Relaxed crystal structures

Th3P4 (I-43d), relaxed in r2SCAN+rVV10:
{"group": "I-43d", "cell": {"a": 8.647}, "sites": [["Th", "12a", 0.375, 0, 0.25], ["P", "16c", 0.0783, 0.0783, 0.0783]]}

ThP2Se6 (P42/m), relaxed in r2SCAN+rVV10:
{"group": "P4_2/m", "cell": {"a": 7.08, "c": 10.413}, "sites": [["Th", "2e", 0, 0, 0.25], ["P", "4j", 0.0612, 0.353, 0], ["Se", "4j", 0.1917, 0.8287, 0], ["Se", "8k", 0.2299, 0.3277, 0.1734]]}

K5ThP3 (C2/m), relaxed in r2SCAN+rVV10:
{"group": "C2/m", "cell": {"a": 9.122, "b": 15.667, "c": 9.225, "beta": 107.53}, "sites": [["Th", "4i", 0.8693, 0, 0.1352], ["P", "4i", 0.1978, 0, 0.19], ["P", "8j", 0.7661, 0.1458, 0.2435], ["K", "4i", 0.5974, 0, 0.3745], ["K", "8j", 0.8863, 0.3229, 0.1247], ["K", "8j", 0.6385, 0.33, 0.3826]]}

K3Na2ThP3 (C2/m), relaxed in r2SCAN+rVV10:
{"group": "C2/m", "cell": {"a": 6.943, "b": 20.733, "c": 7.578, "beta": 89}, "sites": [["Th", "4g", 0, 0.0901, 0], ["Na", "4g", 0, 0.259, 0], ["Na", "4g", 0, 0.4188, 0], ["P", "4i", 0.2208, 0, 0.1935], ["P", "8j", 0.2383, 0.1627, 0.7913], ["K", "4i", 0.2613, 0, 0.6206], ["K", "8j", 0.2624, 0.1745, 0.363]]}

Cs3K2ThP3 (C2/m), relaxed in r2SCAN+rVV10:
{"group": "C2/m", "cell": {"a": 7.687, "b": 22.363, "c": 8.051, "beta": 88.81}, "sites": [["Th", "4g", 0, 0.0879, 0], ["K", "4g", 0, 0.2619, 0], ["K", "4g", 0, 0.4219, 0], ["P", "4i", 0.1881, 0, 0.1766], ["P", "8j", 0.2151, 0.1562, 0.7989], ["Cs", "4i", 0.2518, 0, 0.6131], ["Cs", "8j", 0.2518, 0.1702, 0.3659]]}

Cs3Rb2ThP3 (C2/m), relaxed in r2SCAN+rVV10:
{"group": "C2/m", "cell": {"a": 7.991, "b": 22.769, "c": 8.06, "beta": 89.34}, "sites": [["Th", "4g", 0, 0.0867, 0], ["Rb", "4g", 0, 0.2642, 0], ["Rb", "4g", 0, 0.4224, 0], ["P", "4i", 0.1799, 0, 0.1768], ["P", "8j", 0.2022, 0.1538, 0.7956], ["Cs", "4i", 0.2408, 0, 0.612], ["Cs", "8j", 0.2414, 0.1687, 0.3688]]}

Cs4KThP3 (C2/m), relaxed in r2SCAN+rVV10:
{"group": "C2/m", "cell": {"a": 7.767, "b": 23.528, "c": 8.082, "beta": 89.27}, "sites": [["Th", "4g", 0, 0.0828, 0], ["Cs", "4g", 0, 0.263, 0], ["K", "4g", 0, 0.4235, 0], ["P", "4i", 0.1928, 0, 0.1738], ["P", "8j", 0.2069, 0.1467, 0.7937], ["Cs", "4i", 0.2486, 0, 0.6128], ["Cs", "8j", 0.2472, 0.1612, 0.3706]]}

Cs3K2ThP3 (C2/m), relaxed in r2SCAN:
{"group": "C2/m", "cell": {"a": 7.786, "b": 22.61, "c": 8.121, "beta": 88.98}, "sites": [["Th", "4g", 0, 0.0875, 0], ["K", "4g", 0, 0.2615, 0], ["K", "4g", 0, 0.4218, 0], ["P", "4i", 0.187, 0, 0.1736], ["P", "8j", 0.2127, 0.1554, 0.8015], ["Cs", "4i", 0.2473, 0, 0.6131], ["Cs", "8j", 0.2485, 0.1698, 0.368]]}

Cs3K2ThP3 (P-1), relaxed in r2SCAN+rVV10:
{"group": "P-1", "cell": {"a": 7.644, "b": 11.854, "c": 9.574, "alpha": 77.05, "beta": 113.58, "gamma": 71.32}, "sites": [["Th", "2i", 0.909, 0.1753, -0.0025], ["K", "2i", 0.7479, 0.5196, 0.0076], ["K", "2i", 0.5871, 0.8387, 0.0111], ["P", "2i", 0.31, 0.9456, 0.1823], ["P", "2i", 0.918, 0.3775, 0.7979], ["P", "2i", 0.2444, 0.7499, 0.8059], ["Cs", "2i", 1.0445, 0.1141, 0.6289], ["Cs", "2i", 0.3631, 0.2222, 0.3742], ["Cs", "2i", 0.6737, 0.5187, 0.3659]]}

Cs3K2ThP3 (C2/m), relaxed in r2SCAN+rVV10:
{"group": "C2/m", "cell": {"a": 9.259, "b": 15.815, "c": 10.332, "beta": 105.85}, "sites": [["Th", "4i", 0.8659, 0, 0.1206], ["P", "4i", 0.185, 0, 0.161], ["P", "8j", 0.7642, 0.1453, 0.2208], ["Cs", "4i", 0.5725, 0, 0.35], ["K", "8j", 0.8828, 0.3204, 0.1093], ["Cs", "8j", 0.6465, 0.3352, 0.3842]]}
